Relaxed point defects in Na2Ta4O11 (R-3c)

Each is one defect in a periodic cell, named by the atoms that it adds and removes. Nearby atoms may have rearranged, and its site needn't be the most stable one. Unless it was free, the lattice is the bulk crystal's, which may come from another functional.

O in place of one Ta atom (Na12O67Ta23, charge +3, atomic moments summing to 1.7 μB), loosely relaxed in r2SCAN:
102
Lattice="-9.318 -5.3797 0 -9.318 5.3797 0 -3.106 -1.7932 -12.2283" pbc="T T T"
Na -12.411 -3.48 -12.181
Ta -9.339 -1.838 -12.184
Na -6.29 -3.573 -12.121
O -11.494 2.167 -11.239
O -11.636 -5.656 -11.099
O -14.552 -3.126 -11.115
O -8.427 -3.137 -11.059
O -17.174 -2.027 -11.069
O -10.963 -1.857 -11.071
O -4.639 -1.945 -11.147
O -14.899 -0.309 -11.119
O -8.583 -0.266 -11.129
O -6.283 -3.582 -9.566
O -12.338 -3.571 -9.537
O -9.345 1.667 -9.418
Ta -11.329 1.992 -9.404
O -6.834 -1.276 -9.284
Ta -8.278 -0.076 -9.277
O -13.293 1.425 -9.279
O -13.82 -5.4 -9.18
O -16.264 -4 -9.207
Ta -14.321 -3.391 -9.203
Ta -17.503 -2.061 -9.164
Ta -5.005 -2.042 -9.206
O -19.448 -1.477 -9.212
O -13.301 -1.408 -9.189
Ta -14.788 -0.013 -9.197
O -10.034 -4.206 -9.067
Ta -8.262 -3.51 -9.121
Ta -11.346 -1.828 -9.136
O -17.037 -0.069 -9.139
Ta -11.601 -5.396 -9.04
O -11.148 0.069 -9.02
O -9.325 -1.759 -8.832
O -15.545 -1.828 -8.706
O -12.375 3.517 -8.674
O -5.309 -2.214 -7.266
O -14.789 0.343 -7.257
O -11.73 -5.116 -7.162
O -14.059 -3.513 -7.232
O -7.881 -3.427 -7.214
O -17.719 -2.337 -7.171
O -11.501 -2.256 -7.228
O -8.357 0.129 -7.217
O -10.947 1.776 -7.089
Na -15.49 -1.779 -6.184
Na -9.338 -1.843 -6.158
Na -6.071 -0.072 -6.239
O -10.748 2.733 -6.164
Ta -12.479 -3.559 -6.098
Na -12.541 -0.075 -6.112
Ta -8.928 1.487 -6.096
Ta -15.505 1.78 -6.14
Na -9.273 -5.192 -6.049
Na -3.471 -1.623 -5.964
O -10.812 -3.653 -4.983
O -13.215 -2.154 -4.999
O -6.908 -2.079 -4.979
O -16.336 0.38 -5.034
O -10.073 0.355 -5.017
O -7.455 1.612 -4.982
O -13.929 1.758 -4.999
O -3.997 0.413 -4.907
O -12.473 -0.011 -3.74
O -9.029 -4.808 -3.453
O -6.28 0.075 -3.354
O -16.878 -1.774 -3.192
Ta -10.457 -3.606 -3.089
Ta -6.834 -1.778 -3.089
O -4.675 -1.757 -3.055
O -11.098 -1.713 -3.059
Ta -16.559 0.064 -3.099
Ta -10.6 0.309 -3.086
Ta -13.533 1.556 -3.07
O -11.659 2.032 -3.102
O -14.603 -3.193 -2.969
O -8.763 -2.412 -2.997
Ta -13.179 -1.785 -3.037
O -8.743 -0.936 -2.96
O -14.605 -0.378 -2.988
Ta -4.329 0.243 -2.985
O -2.084 -0.327 -2.851
Ta -7.278 1.786 -2.919
O -6.299 -3.588 -2.661
O -9.126 1.5 -2.749
O -12.366 -3.662 -2.637
O -10.56 3.979 -2.526
O -10.337 3.925 -1.206
O -10.169 -3.873 -1.101
O -13.104 -1.518 -1.105
O -6.889 -1.444 -1.104
O -17.007 0.058 -1.147
O -10.844 0.149 -1.15
O -4.564 0.129 -1.063
O -13.411 1.307 -1.126
O -7.088 1.452 -1.05
Na -9.362 1.787 -0.165
Ta -9.259 -5.129 -0.006
Na -12.408 -3.578 -0.008
Na -15.468 -1.813 -0.034
Ta -12.443 -0.013 -0.001
Na -15.519 1.791 -0.007

O in place of one Ta atom (Na12O67Ta23, charge -1, atomic moments summing to 1.8 μB), loosely relaxed in r2SCAN:
102
Lattice="-9.318 -5.3797 0 -9.318 5.3797 0 -3.106 -1.7932 -12.2283" pbc="T T T"
Ta -12.368 -7.03 -12.164
Na -6.302 -3.597 -12.155
Ta -9.31 -1.76 -12.204
Na -9.313 1.74 -12.17
O -11.53 2.224 -11.197
O -11.678 -5.642 -11.122
O -8.379 -3.161 -11.1
O -14.552 -3.134 -11.119
O -17.166 -1.982 -11.119
O -10.955 -2.008 -11.13
O -4.713 -1.916 -11.128
O -14.874 -0.311 -11.123
O -8.624 -0.325 -11.119
O -12.41 -3.618 -9.571
O -15.531 1.779 -9.594
O -9.321 1.759 -9.609
O -16.274 -4.054 -9.226
Ta -8.188 -3.452 -9.173
Ta -14.383 -3.428 -9.191
Ta -17.513 -1.983 -9.176
Ta -11.282 -1.981 -9.19
Ta -5.071 -1.989 -9.171
O -19.419 -1.371 -9.192
O -13.211 -1.39 -9.187
O -6.961 -1.355 -9.182
O -17.092 -0.023 -9.181
Ta -14.677 -0.018 -9.185
O -10.924 -0.04 -9.242
O -4.625 -0.017 -9.158
O -13.206 1.33 -9.225
Ta -11.286 1.92 -9.198
Ta -11.58 -5.391 -9.077
O -10.092 -4.068 -9.139
Ta -8.43 -0.007 -9.113
O -15.527 -1.812 -8.797
O -9.319 -1.818 -8.814
O -12.411 3.557 -8.829
O -17.634 -2.324 -7.289
O -5.224 -2.278 -7.258
O -8.611 0.248 -7.274
O -14.829 0.305 -7.274
O -10.967 1.854 -7.312
O -11.737 -5.118 -7.205
O -14.058 -3.473 -7.233
O -7.83 -3.425 -7.241
O -11.482 -2.282 -7.25
Na -15.533 -1.799 -6.186
Na -9.314 -1.744 -6.161
Ta -12.442 -3.573 -6.09
Na -12.409 0.015 -6.1
Na -6.236 -0.018 -6.12
Ta -15.52 1.78 -6.104
Ta -9.389 1.913 -6.035
Na -9.329 -5.361 -5.898
Na -12.355 3.563 -5.938
O -10.086 3.347 -5.222
O -10.802 -3.679 -4.992
O -13.17 -2.143 -5.007
O -6.873 -2.103 -5.006
O -16.345 0.353 -5.039
O -10.241 0.421 -5.028
O -7.675 1.619 -5.013
O -13.894 1.666 -5.015
O -3.945 0.383 -4.945
O -12.461 -0.031 -3.612
O -9.108 -5.042 -3.506
O -6.221 -0.005 -3.495
Ta -10.385 -3.663 -3.068
O -8.713 -2.643 -3.073
O -16.784 -1.846 -3.125
Ta -16.602 0.004 -3.091
Ta -10.549 0.327 -3.094
Ta -13.58 1.559 -3.071
Ta -7.353 1.641 -3.098
O -11.687 2.036 -3.109
Ta -13.174 -1.826 -3.031
Ta -7.036 -1.774 -3.043
O -4.604 -1.798 -3.044
O -11.038 -1.731 -3.044
O -14.62 -0.404 -2.992
O -8.593 -0.332 -2.965
Ta -4.31 0.179 -3.026
O -5.312 2.113 -3.02
O -2.131 -0.366 -2.791
O -12.355 -3.677 -2.687
O -6.327 -3.6 -2.73
O -9.242 1.758 -2.616
O -10.637 3.93 -2.464
O -17.032 0.078 -1.157
O -10.182 -3.954 -1.116
O -13.09 -1.549 -1.103
O -6.836 -1.498 -1.141
O -4.544 0.123 -1.093
O -10.838 0.155 -1.133
O -13.427 1.302 -1.12
O -7.103 1.331 -1.131
O -10.415 3.904 -1.114
Na -9.341 1.826 -0.177
Na -6.207 -3.574 -0.052
Na -9.33 -1.722 -0.05
Ta -12.436 -0.01 -0.005
Na -3.096 1.758 -0.011

O in place of one Ta atom (Na12O67Ta23, charge -3), loosely relaxed in r2SCAN:
102
Lattice="-9.318 -5.3797 0 -9.318 5.3797 0 -3.106 -1.7932 -12.2283" pbc="T T T"
Na -12.451 -3.509 -12.198
Na -12.379 0.019 -12.187
Na -6.155 -0.102 -12.148
O -5.11 -2.192 -11.379
O -11.436 -5.269 -11.206
O -11.231 1.709 -11.162
O -14.613 -3.149 -11.063
O -8.381 -3.128 -11.114
O -17.136 -2.01 -11.078
O -10.907 -1.92 -11.05
O -14.859 -0.387 -11.088
O -8.619 -0.298 -11.056
O -15.539 1.682 -9.553
O -12.477 -3.517 -9.473
O -13.922 -5.465 -9.39
Ta -11.624 -5.36 -9.442
O -9.195 1.793 -9.432
Ta -11.209 1.966 -9.408
O -19.449 -1.405 -9.294
Ta -8.185 -3.391 -9.191
Ta -5.052 -2.096 -9.21
Ta -17.528 -1.864 -9.168
O -6.996 -1.467 -9.239
Ta -14.564 -0.053 -9.189
O -17.269 0.024 -9.172
O -13.2 1.386 -9.219
O -12.411 3.562 -9.182
O -10.132 -3.93 -9.112
Ta -14.448 -3.55 -9.108
Ta -11.225 -1.984 -9.093
O -13.054 -1.205 -9.119
Ta -8.481 -0.039 -9.121
O -10.727 -0.022 -9.042
O -6.904 1.127 -9.05
O -15.519 -1.824 -8.815
O -9.27 -1.804 -8.625
O -11.752 -5.124 -7.271
O -5.186 -2.287 -7.344
O -14.081 -3.518 -7.229
O -7.801 -3.44 -7.241
O -11.464 -2.248 -7.161
O -17.683 -2.145 -7.21
O -14.849 0.264 -7.25
O -10.957 2.032 -7.231
O -8.615 0.332 -7.149
Na -9.312 -5.369 -6.16
Na -3.134 -1.807 -6.165
Ta -9.39 1.857 -6.194
Ta -12.295 -3.726 -6.107
Na -15.504 -1.834 -6.14
Na -12.402 -0.046 -6.126
Ta -15.574 1.693 -6.065
Na -9.303 -1.812 -6.049
Na -6.227 0.092 -6.043
O -10.764 -3.843 -4.989
O -13.172 -2.123 -5.04
O -6.839 -2.056 -5.036
O -4.053 0.393 -4.999
O -16.531 0.486 -4.994
O -10.289 0.594 -4.984
O -13.864 1.644 -5.031
O -7.711 1.722 -4.979
O -10.012 3.377 -4.915
O -12.418 -0.057 -3.451
O -6.151 0.084 -3.457
O -10.621 -1.682 -3.377
Ta -13.435 -1.795 -3.167
O -14.761 -0.336 -3.18
O -4.706 -1.809 -3.075
Ta -6.95 -1.733 -3.091
O -8.462 -0.315 -3.092
Ta -4.155 0.116 -3.053
Ta -10.456 0.23 -3.076
Ta -13.558 1.559 -3.076
Ta -7.422 1.645 -3.083
O -11.631 2.165 -3.057
O -9.418 -5.289 -2.982
O -8.42 -3.118 -3.003
O -14.938 -2.951 -3.038
O -2.404 -0.601 -2.987
Ta -10.135 3.613 -3.016
O -7.94 3.629 -3.033
Ta -10.403 -3.516 -2.865
O -12.46 -3.543 -2.83
Ta -16.73 0.249 -2.814
O -6.171 -3.534 -2.687
O -9.349 1.828 -2.51
O -13.137 -1.511 -1.188
O -6.848 -1.427 -1.151
O -10.493 -3.292 -1.101
O -16.531 0.046 -1.063
O -10.795 0.051 -1.138
O -4.585 0.224 -1.143
O -13.365 1.296 -1.129
O -7.151 1.345 -1.109
O -10.387 3.631 -0.881
Na -15.516 -1.78 -0.098
O -0.942 -0.471 -0.148
Na -6.302 -3.56 -0.009
Ta -12.426 -0.11 -0.019
Ta -6.222 0.054 -0.005
Na -12.601 3.322 -0.045

O in place of one Ta atom (Na12O67Ta23, charge -5), loosely relaxed in r2SCAN:
102
Lattice="-9.318 -5.3797 0 -9.318 5.3797 0 -3.106 -1.7932 -12.2283" pbc="T T T"
Na -9.446 -5.346 -12.173
Ta -15.54 -1.802 -12.222
Na -6.375 -3.608 -12.058
Na -12.298 -0.115 -11.836
O -11.485 -5.305 -11.125
O -14.571 -3.074 -11.075
O -8.426 -3.103 -11.055
O -17.141 -1.941 -11.07
O -10.944 -1.915 -11.078
O -5.264 -1.832 -11.079
O -14.877 -0.288 -11.084
O -8.655 -0.313 -11.065
O -11.245 1.856 -11.112
O -12.495 -3.474 -9.473
O -15.597 1.701 -9.467
Ta -11.669 -5.333 -9.352
O -9.2 1.828 -9.442
Ta -5.083 -2.025 -9.314
O -13.226 1.453 -9.266
Ta -11.219 2.038 -9.347
O -13.887 -5.381 -9.208
O -19.484 -1.397 -9.236
O -13.061 -1.142 -9.207
Ta -14.573 0.007 -9.16
O -10.18 -3.894 -9.074
Ta -14.462 -3.489 -9.119
Ta -8.223 -3.359 -9.106
Ta -11.248 -1.956 -9.119
Ta -17.545 -1.839 -9.133
O -7.079 -1.442 -9.062
O -17.347 0.048 -9.142
O -10.748 0.019 -9.087
Ta -8.502 -0.016 -9.091
O -6.903 1.162 -9.14
O -3.113 -1.779 -8.945
O -15.536 -1.759 -8.832
O -9.334 -1.775 -8.6
O -11.754 -5.063 -7.218
O -7.882 -3.477 -7.171
O -14.087 -3.379 -7.244
O -17.662 -2.18 -7.21
O -11.535 -2.162 -7.188
O -5.305 -2.238 -7.219
O -14.802 0.285 -7.237
O -8.581 0.34 -7.176
O -10.934 1.98 -7.2
Na -3.152 -1.791 -6.289
Ta -12.336 -3.632 -6.109
Ta -6.208 -3.58 -6.101
Na -15.499 -1.763 -6.059
Na -9.356 -1.774 -6.052
Na -12.396 -0.001 -6.11
Na -6.254 -0.034 -6.148
Ta -9.386 1.861 -6.102
Na -9.263 -5.339 -5.957
O -10.769 -3.694 -5.023
O -13.156 -2.08 -5.026
O -6.91 -2.063 -4.992
O -10.239 0.43 -5.035
O -16.422 0.467 -4.993
O -4.148 0.499 -5.033
O -7.596 1.647 -5.037
O -13.847 1.687 -5.027
O -9.962 3.313 -4.945
O -12.391 0.033 -3.557
O -6.238 -0.024 -3.421
O -2.299 -0.325 -3.265
O -18.603 -0.07 -3.172
O -8.502 -3.245 -3.062
O -14.691 -3.121 -3.075
O -16.9 -1.772 -3.091
Ta -13.188 -1.77 -3.125
O -10.998 -1.789 -3.144
Ta -7.151 -1.795 -3.061
O -4.453 -1.778 -3.073
O -14.633 -0.355 -3.111
Ta -10.464 0.168 -3.073
Ta -4.231 0.155 -3.107
Ta -13.542 1.618 -3.083
Ta -7.257 1.733 -3.139
O -11.593 2.166 -3.076
O -8.682 -0.657 -3.046
Ta -10.472 -3.832 -2.881
Ta -16.621 0.209 -2.883
O -9.225 1.721 -2.887
Ta -10.194 3.546 -2.912
O -12.462 -3.597 -2.677
O -6.153 -3.493 -2.742
O -7.169 1.315 -1.164
O -10.883 4.115 -1.155
O -10.372 -3.59 -1.117
O -13.096 -1.461 -1.128
O -6.88 -1.483 -1.131
O -16.522 0.108 -1.099
O -10.792 0.165 -1.14
O -4.603 0.16 -1.14
O -13.354 1.344 -1.134
O -9.698 3.257 -1.047
Na -15.552 -1.696 -0.079
Na -9.375 -1.836 -0.033
Ta -6.216 0.046 -0.019
Na -3.039 1.706 -0.026

O in place of one Ta atom (Na12O67Ta23, charge -7), loosely relaxed in r2SCAN:
102
Lattice="-9.318 -5.3797 0 -9.318 5.3797 0 -3.106 -1.7932 -12.2283" pbc="T T T"
Ta -9.308 -1.747 -12.172
Na -6.2 0 -12.169
O -11.247 -5.057 -11.175
O -17.144 -2.055 -11.168
O -14.949 -0.296 -11.16
O -8.466 -3.177 -11.071
O -14.532 -3.068 -11.15
O -10.951 -1.814 -11.071
O -5.57 -1.829 -11.12
O -8.52 -0.352 -11.052
O -11.176 1.464 -11.144
O -12.437 3.567 -10.536
Ta -11.687 -5.531 -9.486
Ta -11.383 2.105 -9.466
O -13.84 -5.3 -9.36
O -12.334 -3.496 -9.447
O -6.355 -3.547 -9.408
Ta -4.919 -1.976 -9.433
O -19.417 -1.516 -9.379
O -13.361 1.419 -9.364
O -9.307 1.654 -9.405
O -17.042 -0.095 -9.261
O -16.258 -3.932 -9.239
Ta -14.27 -3.331 -9.16
Ta -17.503 -2.123 -9.23
O -13.324 -1.362 -9.225
Ta -14.844 0.061 -9.228
Ta -8.362 -3.574 -9.126
Ta -11.345 -1.754 -9.116
Ta -8.254 -0.055 -9.059
O -10.024 -4.314 -8.976
O -6.775 -1.112 -8.886
O -11.22 0.058 -8.9
O -15.549 -1.792 -8.784
O -9.321 -1.785 -8.848
O -3.118 -1.797 -8.307
O -11.699 -5.008 -7.276
O -17.674 -2.209 -7.253
O -14.838 0.26 -7.251
O -7.957 -3.486 -7.189
O -14.069 -3.441 -7.241
O -5.362 -2.303 -7.225
O -11.451 -2.172 -7.196
O -8.556 0.268 -7.17
O -10.918 1.9 -7.239
Na -12.376 0.037 -6.382
Ta -12.287 -3.68 -6.157
Ta -6.231 -3.591 -6.173
Na -15.515 -1.769 -6.171
Na -6.215 -0.076 -6.243
Ta -9.418 1.893 -6.17
Na -9.289 -5.349 -6.054
Na -9.329 -1.787 -6.076
Na -12.449 3.554 -6.114
O -13.135 -2.047 -5.073
O -10.764 -3.764 -5.005
O -6.907 -2.087 -5
O -16.494 0.449 -4.999
O -10.258 0.433 -5.042
O -4.053 0.438 -5.026
O -13.866 1.623 -5.045
O -7.647 1.64 -5.019
O -9.987 3.307 -5.006
O -12.407 -0.006 -3.469
O -6.185 -0.007 -3.482
O -9.323 -5.369 -3.221
Ta -13.35 -1.771 -3.205
O -10.747 -1.786 -3.223
O -14.772 -0.484 -3.203
O -11.65 2.27 -3.195
Ta -7.006 -1.805 -3.066
O -4.597 -1.762 -3.095
O -8.495 -0.462 -3.087
Ta -10.435 0.111 -3.143
Ta -4.225 0.21 -3.08
Ta -7.379 1.597 -3.13
Ta -13.496 1.654 -3.14
O -5.484 2.249 -3.106
O -8.463 -3.174 -2.97
O -2.322 -0.371 -2.981
O -7.845 3.551 -2.992
Ta -10.449 -3.75 -2.866
Ta -16.67 0.193 -2.922
Ta -10.132 3.587 -2.869
O -12.465 -3.524 -2.799
O -15.446 1.821 -2.761
O -9.323 1.722 -2.74
O -13.094 -1.486 -1.216
O -6.804 -1.457 -1.152
O -10.786 0.134 -1.188
O -4.611 0.213 -1.161
O -13.353 1.325 -1.197
O -7.148 1.28 -1.157
O -10.45 -3.574 -1.09
O -16.517 0.072 -1.133
O -10.312 3.528 -1.094
Na -15.597 -1.771 -0.129
Na -9.339 -1.817 -0.054
Na -3.072 -1.771 -0.075
Ta -12.421 -0.045 -0.066
Na -6.241 -3.585 -0.016
Na -9.3 1.8 -0.019

O in place of one Ta atom (Na12O67Ta23, charge +2, atomic moments summing to 0.9 μB), loosely relaxed in r2SCAN:
102
Lattice="-9.318 -5.3797 0 -9.318 5.3797 0 -3.106 -1.7932 -12.2283" pbc="T T T"
Ta -12.353 -6.933 -12.192
Na -12.419 -3.48 -12.225
Ta -15.548 -1.808 -12.225
Ta -9.325 -1.831 -12.203
Na -18.6 0.008 -12.226
Na -9.272 1.767 -12.199
Na -6.28 -3.576 -12.125
O -11.498 2.224 -11.191
O -11.639 -5.63 -11.091
O -14.545 -3.13 -11.116
O -8.396 -3.139 -11.073
O -17.158 -1.995 -11.083
O -10.949 -1.916 -11.093
O -4.656 -1.935 -11.129
O -14.874 -0.302 -11.129
O -8.579 -0.294 -11.131
O -6.244 -3.593 -9.575
O -12.362 -3.584 -9.546
O -9.302 1.726 -9.533
Ta -8.323 -0.046 -9.258
Ta -11.289 1.979 -9.323
O -13.845 -5.406 -9.161
O -16.235 -4.056 -9.21
Ta -14.337 -3.41 -9.205
Ta -5.014 -2.028 -9.183
Ta -11.304 -1.893 -9.156
O -19.43 -1.424 -9.167
O -13.237 -1.377 -9.191
O -6.888 -1.326 -9.225
Ta -14.718 -0.012 -9.208
O -13.251 1.404 -9.245
O -10.057 -4.121 -9.086
Ta -8.22 -3.471 -9.137
Ta -17.5 -2.006 -9.15
O -17.069 -0.042 -9.149
O -11.029 0.039 -9.114
Ta -11.585 -5.385 -9.029
O -15.518 -1.816 -8.772
O -9.311 -1.772 -8.825
O -12.376 3.532 -8.687
O -8.494 0.191 -7.258
O -14.811 0.324 -7.266
O -11.726 -5.091 -7.164
O -14.058 -3.483 -7.234
O -7.878 -3.438 -7.212
O -17.622 -2.356 -7.224
O -11.484 -2.254 -7.229
O -5.3 -2.238 -7.25
O -10.95 1.714 -7.185
Na -15.488 -1.782 -6.191
Na -6.156 -0.038 -6.217
Na -9.317 -5.239 -6.072
Ta -12.471 -3.536 -6.097
Na -9.327 -1.818 -6.14
Na -12.434 0.031 -6.122
Ta -9.095 1.568 -6.12
Ta -15.517 1.754 -6.14
O -10.736 2.741 -6.131
Na -3.413 -1.665 -5.96
O -10.822 -3.66 -4.97
O -13.211 -2.144 -4.997
O -6.932 -2.103 -4.979
O -16.339 0.348 -5.028
O -10.058 0.289 -4.981
O -13.943 1.735 -4.992
O -7.593 1.674 -4.96
O -3.999 0.414 -4.924
O -12.478 -0.023 -3.73
O -9.029 -4.805 -3.459
O -6.297 0.073 -3.407
Ta -10.465 -3.618 -3.067
O -16.898 -1.763 -3.093
Ta -6.838 -1.781 -3.09
O -4.679 -1.756 -3.074
Ta -16.564 0.072 -3.085
Ta -10.602 0.298 -3.086
Ta -13.529 1.552 -3.073
O -11.66 2.021 -3.096
O -8.764 -2.422 -2.972
Ta -13.19 -1.793 -3.029
O -11.106 -1.727 -3.038
O -14.613 -0.387 -2.979
Ta -4.347 0.242 -3.015
Ta -7.313 1.786 -2.959
O -5.305 2.181 -2.993
O -8.743 -0.946 -2.91
O -2.083 -0.339 -2.866
O -6.294 -3.591 -2.667
O -9.146 1.495 -2.689
O -12.383 -3.673 -2.646
O -10.555 3.98 -2.515
O -10.358 3.934 -1.195
O -10.183 -3.901 -1.095
O -13.107 -1.531 -1.1
O -6.852 -1.471 -1.115
O -17.014 0.099 -1.135
O -10.842 0.128 -1.138
O -4.555 0.121 -1.087
O -13.41 1.307 -1.128
O -7.078 1.414 -1.072
Na -9.357 1.779 -0.167
Na -3.098 1.78 -0.007

O in place of one Ta atom (Na12O67Ta23, charge +4, atomic moments summing to 0.9 μB), loosely relaxed in r2SCAN:
102
Lattice="-9.318 -5.3797 0 -9.318 5.3797 0 -3.106 -1.7932 -12.2283" pbc="T T T"
Ta -12.355 -6.924 -12.198
Na -15.508 -5.384 -12.226
Na -9.288 -5.363 -12.183
Na -18.573 -3.604 -12.223
Ta -15.521 -1.792 -12.198
Ta -9.337 -1.822 -12.175
Na -12.374 -3.473 -12.143
Na -6.344 -3.571 -12.044
O -11.515 2.16 -11.238
O -11.602 -5.629 -11.129
O -14.538 -3.115 -11.117
O -8.428 -3.128 -11.058
O -17.159 -1.999 -11.073
O -4.625 -1.959 -11.142
O -10.954 -1.84 -11.074
O -14.876 -0.295 -11.11
O -8.556 -0.259 -11.142
O -6.272 -3.572 -9.552
O -12.33 -3.565 -9.54
O -9.334 1.675 -9.439
Ta -11.322 1.993 -9.394
O -6.814 -1.259 -9.275
Ta -8.261 -0.066 -9.279
O -13.807 -5.391 -9.19
O -16.249 -3.992 -9.207
Ta -14.316 -3.387 -9.191
Ta -5 -2.032 -9.179
O -19.442 -1.469 -9.211
O -13.289 -1.394 -9.189
Ta -14.77 -0.003 -9.173
O -13.28 1.425 -9.231
O -10.025 -4.207 -9.067
Ta -8.259 -3.504 -9.116
Ta -17.497 -2.05 -9.149
Ta -11.339 -1.816 -9.127
O -17.035 -0.063 -9.142
Ta -11.593 -5.385 -9.025
O -11.146 0.078 -9.024
O -9.316 -1.75 -8.846
O -15.537 -1.819 -8.707
O -12.365 3.526 -8.683
O -11.723 -5.1 -7.155
O -14.056 -3.492 -7.225
O -7.867 -3.402 -7.216
O -17.694 -2.337 -7.16
O -11.496 -2.252 -7.23
O -5.291 -2.193 -7.244
O -8.373 0.136 -7.236
O -14.792 0.345 -7.237
O -10.911 1.8 -7.102
Na -6.084 -0.065 -6.25
Na -15.508 -1.758 -6.166
Na -9.334 -1.84 -6.189
Na -9.283 -5.187 -6.055
Ta -12.481 -3.543 -6.09
Na -12.513 -0.033 -6.096
Ta -8.932 1.485 -6.102
Ta -15.505 1.793 -6.138
O -10.739 2.726 -6.146
Na -3.427 -1.609 -5.902
O -10.796 -3.645 -4.987
O -13.169 -2.1 -4.985
O -6.923 -2.082 -4.952
O -10.07 0.332 -5.022
O -16.363 0.417 -5.021
O -7.454 1.554 -4.989
O -13.935 1.755 -4.977
O -4.02 0.441 -4.912
O -12.432 0.087 -3.641
O -9.074 -4.845 -3.42
O -16.82 -1.799 -3.338
O -6.266 0.067 -3.339
O -11.646 2.038 -3.259
O -2.227 -0.565 -3.184
Ta -10.444 -3.577 -3.105
Ta -6.828 -1.78 -3.072
O -11.085 -1.699 -3.075
Ta -16.591 0.023 -3.11
Ta -10.517 0.261 -3.075
O -14.578 -3.18 -2.971
Ta -13.173 -1.776 -3.024
O -4.707 -1.785 -3.022
O -14.602 -0.368 -2.996
Ta -4.308 0.231 -2.976
Ta -13.639 1.562 -3.031
O -8.767 -2.41 -2.921
O -8.741 -0.942 -2.946
Ta -7.237 1.779 -2.942
O -9.104 1.509 -2.749
O -12.337 -3.682 -2.641
O -6.336 -3.616 -2.638
O -10.774 3.82 -2.601
O -10.713 3.869 -1.297
O -17.05 -0.046 -1.169
O -10.825 0.176 -1.153
O -10.201 -3.973 -1.135
O -13.081 -1.496 -1.112
O -6.885 -1.436 -1.095
O -4.535 0.114 -1.072
O -13.373 1.359 -1.125
O -7.058 1.478 -1.061
Na -9.338 1.784 -0.122

O in place of one Ta atom (Na12O67Ta23, charge -2, atomic moments summing to 0.9 μB), loosely relaxed in r2SCAN:
102
Lattice="-9.318 -5.3797 0 -9.318 5.3797 0 -3.106 -1.7932 -12.2283" pbc="T T T"
Na -12.482 -3.568 -12.22
Na -12.356 -0.067 -12.17
Na -6.268 0.028 -12.193
O -5.054 -2.163 -11.462
O -11.458 -5.298 -11.202
O -14.613 -3.15 -11.069
O -8.37 -3.12 -11.115
O -17.128 -1.999 -11.084
O -10.903 -1.919 -11.055
O -14.851 -0.361 -11.093
O -8.603 -0.293 -11.083
O -11.311 1.733 -11.143
O -15.497 1.735 -9.589
O -12.475 -3.508 -9.476
O -9.202 1.8 -9.468
Ta -11.601 -5.344 -9.432
O -4.614 -0.092 -9.371
Ta -11.208 1.981 -9.381
O -19.419 -1.381 -9.283
Ta -8.164 -3.383 -9.199
Ta -17.506 -1.868 -9.172
O -6.98 -1.458 -9.231
O -17.188 0.031 -9.176
Ta -14.578 -0.038 -9.188
Ta -8.481 -0.038 -9.169
O -10.107 -3.94 -9.119
Ta -14.447 -3.559 -9.107
Ta -5.037 -2.08 -9.063
Ta -11.23 -1.97 -9.096
O -13.044 -1.161 -9.137
O -10.715 -0.011 -9.056
O -6.921 1.153 -9.068
O -13.212 1.435 -9.123
O -12.393 3.584 -9.142
O -15.494 -1.821 -8.811
O -9.266 -1.799 -8.658
O -11.744 -5.114 -7.262
O -7.787 -3.422 -7.25
O -14.082 -3.527 -7.23
O -11.459 -2.25 -7.173
O -17.664 -2.179 -7.226
O -5.183 -2.197 -7.247
O -14.872 0.288 -7.25
O -8.598 0.3 -7.17
O -10.942 2.013 -7.228
Na -9.339 -5.343 -6.251
Ta -9.349 1.791 -6.238
Ta -12.298 -3.72 -6.105
Na -15.501 -1.846 -6.147
Na -9.294 -1.828 -6.065
Na -12.401 -0.04 -6.129
Na -12.401 3.584 -6.122
Na -6.203 0.059 -6.014
Ta -15.607 1.662 -6.026
O -10.768 -3.833 -4.983
O -13.174 -2.119 -5.042
O -6.876 -2.074 -5.016
O -4.034 0.38 -4.992
O -16.57 0.466 -4.992
O -10.269 0.597 -4.979
O -13.887 1.631 -5.031
O -7.723 1.708 -4.978
O -10.03 3.423 -5.001
O -12.416 -0.05 -3.463
O -6.147 0.081 -3.453
O -10.637 -1.685 -3.31
Ta -13.432 -1.792 -3.17
O -14.76 -0.325 -3.174
Ta -10.116 3.599 -3.165
O -4.709 -1.82 -3.081
Ta -6.962 -1.736 -3.087
O -8.463 -0.307 -3.078
Ta -4.147 0.098 -3.052
Ta -10.459 0.236 -3.069
Ta -13.568 1.553 -3.078
Ta -7.416 1.646 -3.081
O -11.621 2.173 -3.09
O -7.95 3.631 -3.084
O -9.419 -5.301 -3.017
O -8.434 -3.126 -2.956
O -14.948 -2.935 -3.035
O -2.384 -0.612 -2.962
Ta -10.419 -3.542 -2.868
O -12.478 -3.548 -2.833
Ta -16.739 0.248 -2.804
O -6.182 -3.539 -2.676
O -9.353 1.857 -2.513
O -13.113 -1.501 -1.192
O -10.525 -3.446 -1.087
O -6.848 -1.441 -1.142
O -16.573 0.011 -1.055
O -10.782 0.079 -1.127
O -4.581 0.204 -1.142
O -13.358 1.298 -1.139
O -7.156 1.344 -1.109
O -10.415 3.691 -0.835
O -10.209 4.822 -0.08
Na -6.316 -3.598 -0.016
Na -15.547 -1.785 -0.049
Ta -12.416 -0.098 -0.017
Ta -6.23 0.035 -0.019
Na -12.678 3.312 -0.043
